Relaxed structures from a DFT study of Ta(CH3C(CH2)(CH3)N) adsorbed on N-terminated ε-TaN(10-11)

They can include metastable forms and reference structures, such as a clean host or a free molecule. Learned potentials proposed many of the starting structures, and made any amorphous part.

A slab (C4H8N49Ta49), relaxed in rev-vdW-DF2 with the first 56 atoms held:
110
Lattice="10.7408 0 0 0 10.4199 0 0 0 27.5" pbc="T T F"
N 3.712 1.023 6
N 9.083 3.628 6
N 3.712 6.233 6
N 9.083 8.838 6
Ta 5.541 0 6.553
Ta 0.17 2.605 6.553
Ta 5.541 5.21 6.553
Ta 0.17 7.815 6.553
Ta 2.224 0 6.961
N 7.594 0.559 6.961
Ta 7.594 2.605 6.961
N 2.224 3.164 6.961
Ta 2.224 5.21 6.961
N 7.594 5.769 6.961
Ta 7.594 7.815 6.961
N 2.224 8.374 6.961
Ta 9.648 0 7.369
Ta 4.277 2.605 7.369
Ta 9.648 5.21 7.369
Ta 4.277 7.815 7.369
N 0.735 1.023 7.922
N 6.106 3.628 7.922
N 0.735 6.233 7.922
N 6.106 8.838 7.922
N 5.292 1.023 8.447
N 10.662 3.628 8.447
N 5.292 6.233 8.447
N 10.662 8.838 8.447
Ta 7.12 0 9
Ta 1.75 2.605 9
Ta 7.12 5.21 9
Ta 1.75 7.815 9
Ta 3.803 0 9.408
N 9.174 0.559 9.408
Ta 9.174 2.605 9.408
N 3.803 3.164 9.408
Ta 3.803 5.21 9.408
N 9.174 5.769 9.408
Ta 9.174 7.815 9.408
N 3.803 8.374 9.408
Ta 0.486 0 9.816
Ta 5.857 2.605 9.816
Ta 0.486 5.21 9.816
Ta 5.857 7.815 9.816
N 2.315 1.023 10.369
N 7.685 3.628 10.369
N 2.315 6.233 10.369
N 7.685 8.838 10.369
N 6.872 1.023 10.894
N 1.501 3.628 10.894
N 6.872 6.233 10.894
N 1.501 8.838 10.894
Ta 8.7 0 11.447
Ta 3.33 2.605 11.447
Ta 8.7 5.21 11.447
Ta 3.33 7.815 11.447
N 0.003 0.561 11.846
Ta 5.402 5.183 11.848
Ta 0.017 2.599 11.853
N 5.392 3.143 11.868
N 0.017 5.764 11.851
Ta 0.028 7.804 11.861
N 5.382 8.372 11.853
Ta 5.376 10.416 11.862
Ta 7.449 2.609 12.28
Ta 2.082 5.212 12.259
Ta 7.432 7.813 12.268
Ta 2.06 10.409 12.266
N 3.879 1.026 12.808
N 9.274 3.627 12.807
N 3.928 6.22 12.783
N 9.265 8.829 12.79
N 3.055 3.612 13.328
N 8.424 6.222 13.332
N 3.077 8.805 13.344
N 8.386 0.997 13.37
Ta 4.979 2.582 13.941
Ta 10.348 5.245 13.923
Ta 4.987 7.795 13.929
Ta 10.255 10.41 13.886
N 1.558 0.599 14.266
Ta 1.514 2.65 14.269
N 7.001 3.187 14.326
Ta 6.893 5.198 14.273
N 1.67 5.787 14.317
Ta 1.562 7.784 14.281
N 7.007 8.376 14.338
Ta 6.828 10.388 14.264
Ta 3.738 5.243 14.594
Ta 9.112 7.827 14.593
Ta 9.099 2.651 14.666
Ta 3.657 10.394 14.692
N 0.059 3.663 15.117
N 5.353 0.939 15.17
N 5.394 6.165 15.165
N 0.048 8.795 15.33
N 10.065 1.039 15.764
Ta 1.063 10.285 16.17
H 7.629 0.18 16.904
H 8.228 2.647 16.873
C 9.637 0.988 17.233
H 8.876 9.354 17.231
C 9.092 2.387 17.549
H 9.87 3.155 17.461
C 8.539 10.372 17.487
C 0.188 0.642 18.019
H 0.682 1.555 18.391
H 8.651 2.431 18.557
H 8.26 10.378 18.552
H 0.014 10.375 18.861

A slab (C4H8N49Ta49), relaxed in rev-vdW-DF2 with the first 56 atoms held:
110
Lattice="10.7408 0 0 0 10.4199 0 0 0 27.5" pbc="T T F"
N 3.712 1.023 6
N 9.083 3.628 6
N 3.712 6.233 6
N 9.083 8.838 6
Ta 5.541 0 6.553
Ta 0.17 2.605 6.553
Ta 5.541 5.21 6.553
Ta 0.17 7.815 6.553
Ta 2.224 0 6.961
N 7.594 0.559 6.961
Ta 7.594 2.605 6.961
N 2.224 3.164 6.961
Ta 2.224 5.21 6.961
N 7.594 5.769 6.961
Ta 7.594 7.815 6.961
N 2.224 8.374 6.961
Ta 9.648 0 7.369
Ta 4.277 2.605 7.369
Ta 9.648 5.21 7.369
Ta 4.277 7.815 7.369
N 0.735 1.023 7.922
N 6.106 3.628 7.922
N 0.735 6.233 7.922
N 6.106 8.838 7.922
N 5.292 1.023 8.447
N 10.662 3.628 8.447
N 5.292 6.233 8.447
N 10.662 8.838 8.447
Ta 7.12 0 9
Ta 1.75 2.605 9
Ta 7.12 5.21 9
Ta 1.75 7.815 9
Ta 3.803 0 9.408
N 9.174 0.559 9.408
Ta 9.174 2.605 9.408
N 3.803 3.164 9.408
Ta 3.803 5.21 9.408
N 9.174 5.769 9.408
Ta 9.174 7.815 9.408
N 3.803 8.374 9.408
Ta 0.486 0 9.816
Ta 5.857 2.605 9.816
Ta 0.486 5.21 9.816
Ta 5.857 7.815 9.816
N 2.315 1.023 10.369
N 7.685 3.628 10.369
N 2.315 6.233 10.369
N 7.685 8.838 10.369
N 6.872 1.023 10.894
N 1.501 3.628 10.894
N 6.872 6.233 10.894
N 1.501 8.838 10.894
Ta 8.7 0 11.447
Ta 3.33 2.605 11.447
Ta 8.7 5.21 11.447
Ta 3.33 7.815 11.447
N 5.375 3.153 11.844
Ta 5.386 5.199 11.85
N 0.021 5.774 11.828
N 0.014 0.553 11.855
Ta 0.029 2.595 11.871
Ta 0.016 7.811 11.857
N 5.383 8.361 11.861
Ta 5.394 10.398 11.852
Ta 7.431 2.596 12.268
Ta 2.077 5.197 12.268
Ta 7.434 7.82 12.268
Ta 2.07 10.412 12.27
N 3.908 1.012 12.788
N 9.252 3.624 12.785
N 3.903 6.241 12.781
N 9.266 8.839 12.803
N 8.398 6.221 13.33
N 3.029 8.8 13.349
N 8.423 1.015 13.357
N 3.059 3.574 13.391
Ta 10.271 5.248 13.85
Ta 10.343 0.029 13.936
Ta 4.995 2.583 13.912
Ta 4.975 7.799 13.939
N 1.593 5.774 14.242
N 1.644 0.573 14.327
Ta 1.498 2.563 14.286
N 7.003 3.163 14.342
Ta 6.866 5.181 14.261
Ta 1.486 7.813 14.332
N 7.004 8.397 14.322
Ta 6.875 10.409 14.273
Ta 3.732 0.016 14.591
Ta 9.097 2.684 14.597
Ta 9.102 7.851 14.609
Ta 3.714 5.193 14.719
N 5.379 0.97 15.162
N 5.399 6.163 15.158
N 10.732 8.844 15.161
N 0.04 3.694 15.319
Ta 1.024 5.208 16.223
N 2.88 4.568 16.431
H 1.997 2.452 17.933
H 3.782 2.517 17.887
C 2.827 4.467 17.936
H 4.972 4.789 18.107
H 4.005 6.283 18.167
C 2.882 2.987 18.313
C 1.467 5.145 18.358
C 4.036 5.23 18.483
H 1.65 6.105 18.862
H 0.864 4.504 19.016
H 2.906 2.878 19.408
H 4.031 5.187 19.582

A slab (C4H8N49Ta49), relaxed in rev-vdW-DF2 with the first 56 atoms held:
110
Lattice="10.7408 0 0 0 10.4199 0 0 0 27.5" pbc="T T F"
N 3.712 1.023 6
N 9.083 3.628 6
N 3.712 6.233 6
N 9.083 8.838 6
Ta 5.541 0 6.553
Ta 0.17 2.605 6.553
Ta 5.541 5.21 6.553
Ta 0.17 7.815 6.553
Ta 2.224 0 6.961
N 7.594 0.559 6.961
Ta 7.594 2.605 6.961
N 2.224 3.164 6.961
Ta 2.224 5.21 6.961
N 7.594 5.769 6.961
Ta 7.594 7.815 6.961
N 2.224 8.374 6.961
Ta 9.648 0 7.369
Ta 4.277 2.605 7.369
Ta 9.648 5.21 7.369
Ta 4.277 7.815 7.369
N 0.735 1.023 7.922
N 6.106 3.628 7.922
N 0.735 6.233 7.922
N 6.106 8.838 7.922
N 5.292 1.023 8.447
N 10.662 3.628 8.447
N 5.292 6.233 8.447
N 10.662 8.838 8.447
Ta 7.12 0 9
Ta 1.75 2.605 9
Ta 7.12 5.21 9
Ta 1.75 7.815 9
Ta 3.803 0 9.408
N 9.174 0.559 9.408
Ta 9.174 2.605 9.408
N 3.803 3.164 9.408
Ta 3.803 5.21 9.408
N 9.174 5.769 9.408
Ta 9.174 7.815 9.408
N 3.803 8.374 9.408
Ta 0.486 0 9.816
Ta 5.857 2.605 9.816
Ta 0.486 5.21 9.816
Ta 5.857 7.815 9.816
N 2.315 1.023 10.369
N 7.685 3.628 10.369
N 2.315 6.233 10.369
N 7.685 8.838 10.369
N 6.872 1.023 10.894
N 1.501 3.628 10.894
N 6.872 6.233 10.894
N 1.501 8.838 10.894
Ta 8.7 0 11.447
Ta 3.33 2.605 11.447
Ta 8.7 5.21 11.447
Ta 3.33 7.815 11.447
N 0.026 0.585 11.833
N 5.382 3.152 11.849
Ta 0.016 2.619 11.86
Ta 5.387 5.193 11.858
N 0.016 5.78 11.855
Ta 0.014 7.821 11.859
N 5.382 8.356 11.856
Ta 5.388 10.398 11.851
Ta 7.436 2.606 12.263
Ta 2.075 5.213 12.274
Ta 7.432 7.804 12.27
Ta 2.078 10.409 12.252
N 3.908 1.011 12.784
N 9.268 3.636 12.809
N 3.899 6.223 12.8
N 9.255 8.849 12.792
N 8.398 1.016 13.333
N 3.039 3.571 13.348
N 3.062 8.791 13.344
N 8.421 6.224 13.353
Ta 10.277 0.065 13.87
Ta 5.005 2.576 13.912
Ta 10.346 5.253 13.943
Ta 4.978 7.777 13.925
N 1.622 0.61 14.213
N 7.004 3.181 14.321
Ta 6.856 5.196 14.264
N 1.614 5.848 14.264
Ta 1.513 7.823 14.283
N 7.002 8.372 14.338
Ta 6.871 10.388 14.273
Ta 1.573 2.688 14.557
Ta 9.099 2.658 14.601
Ta 9.108 7.903 14.595
Ta 3.705 5.111 14.653
Ta 3.725 10.375 14.651
N 5.384 0.938 15.165
N 10.689 3.676 15.209
N 5.363 6.144 15.156
N 0.027 8.888 15.313
Ta 1.209 0.044 16.068
C 2.54 4.135 16.414
N 1.939 1.754 16.573
H 1.718 4.838 16.616
H 3.492 4.65 16.755
H 4.512 2.33 17.214
C 2.41 2.892 17.357
C 3.759 2.526 17.99
H 0.399 3.419 17.993
C 1.372 3.188 18.451
H 3.651 1.619 18.604
H 4.109 3.35 18.631
H 1.258 2.317 19.114
H 1.692 4.051 19.054

A slab (C4H8N49Ta49), relaxed in rev-vdW-DF2 with the first 56 atoms held:
110
Lattice="10.7408 0 0 0 10.4199 0 0 0 27.5" pbc="T T F"
N 3.712 1.023 6
N 9.083 3.628 6
N 3.712 6.233 6
N 9.083 8.838 6
Ta 5.541 0 6.553
Ta 0.17 2.605 6.553
Ta 5.541 5.21 6.553
Ta 0.17 7.815 6.553
Ta 2.224 0 6.961
N 7.594 0.559 6.961
Ta 7.594 2.605 6.961
N 2.224 3.164 6.961
Ta 2.224 5.21 6.961
N 7.594 5.769 6.961
Ta 7.594 7.815 6.961
N 2.224 8.374 6.961
Ta 9.648 0 7.369
Ta 4.277 2.605 7.369
Ta 9.648 5.21 7.369
Ta 4.277 7.815 7.369
N 0.735 1.023 7.922
N 6.106 3.628 7.922
N 0.735 6.233 7.922
N 6.106 8.838 7.922
N 5.292 1.023 8.447
N 10.662 3.628 8.447
N 5.292 6.233 8.447
N 10.662 8.838 8.447
Ta 7.12 0 9
Ta 1.75 2.605 9
Ta 7.12 5.21 9
Ta 1.75 7.815 9
Ta 3.803 0 9.408
N 9.174 0.559 9.408
Ta 9.174 2.605 9.408
N 3.803 3.164 9.408
Ta 3.803 5.21 9.408
N 9.174 5.769 9.408
Ta 9.174 7.815 9.408
N 3.803 8.374 9.408
Ta 0.486 0 9.816
Ta 5.857 2.605 9.816
Ta 0.486 5.21 9.816
Ta 5.857 7.815 9.816
N 2.315 1.023 10.369
N 7.685 3.628 10.369
N 2.315 6.233 10.369
N 7.685 8.838 10.369
N 6.872 1.023 10.894
N 1.501 3.628 10.894
N 6.872 6.233 10.894
N 1.501 8.838 10.894
Ta 8.7 0 11.447
Ta 3.33 2.605 11.447
Ta 8.7 5.21 11.447
Ta 3.33 7.815 11.447
N 5.375 3.153 11.844
N 0.021 5.774 11.828
N 0.014 0.553 11.856
Ta 0.029 2.595 11.871
Ta 5.386 5.198 11.85
Ta 0.016 7.811 11.857
N 5.383 8.361 11.861
Ta 5.395 10.398 11.852
Ta 7.432 2.596 12.267
Ta 2.077 5.197 12.268
Ta 7.434 7.82 12.269
Ta 2.07 10.412 12.27
N 3.908 1.012 12.788
N 9.252 3.624 12.785
N 3.903 6.241 12.781
N 9.266 8.839 12.803
N 8.398 6.221 13.33
N 3.029 8.8 13.35
N 8.423 1.015 13.357
N 3.06 3.574 13.387
Ta 10.271 5.249 13.849
Ta 10.343 0.028 13.937
Ta 4.995 2.583 13.911
Ta 4.975 7.798 13.939
N 1.593 5.772 14.242
N 1.644 0.575 14.327
Ta 1.502 2.565 14.29
N 7.003 3.162 14.342
Ta 6.867 5.18 14.261
Ta 1.487 7.811 14.333
N 7.004 8.396 14.323
Ta 6.876 10.409 14.273
Ta 3.732 0.015 14.591
Ta 9.096 2.684 14.597
Ta 9.103 7.851 14.609
Ta 3.716 5.189 14.715
N 5.38 0.97 15.162
N 5.398 6.16 15.159
N 10.732 8.844 15.161
N 0.036 3.694 15.319
Ta 1.02 5.2 16.225
N 2.867 4.521 16.407
H 1.936 2.362 17.822
H 3.724 2.386 17.774
C 2.816 4.356 17.905
H 4.969 4.611 18.085
C 2.835 2.86 18.221
H 4.043 6.128 18.208
C 1.473 5.048 18.356
C 4.046 5.063 18.481
H 1.682 5.99 18.885
H 0.863 4.402 19.003
H 2.858 2.706 19.309
H 4.04 4.975 19.577
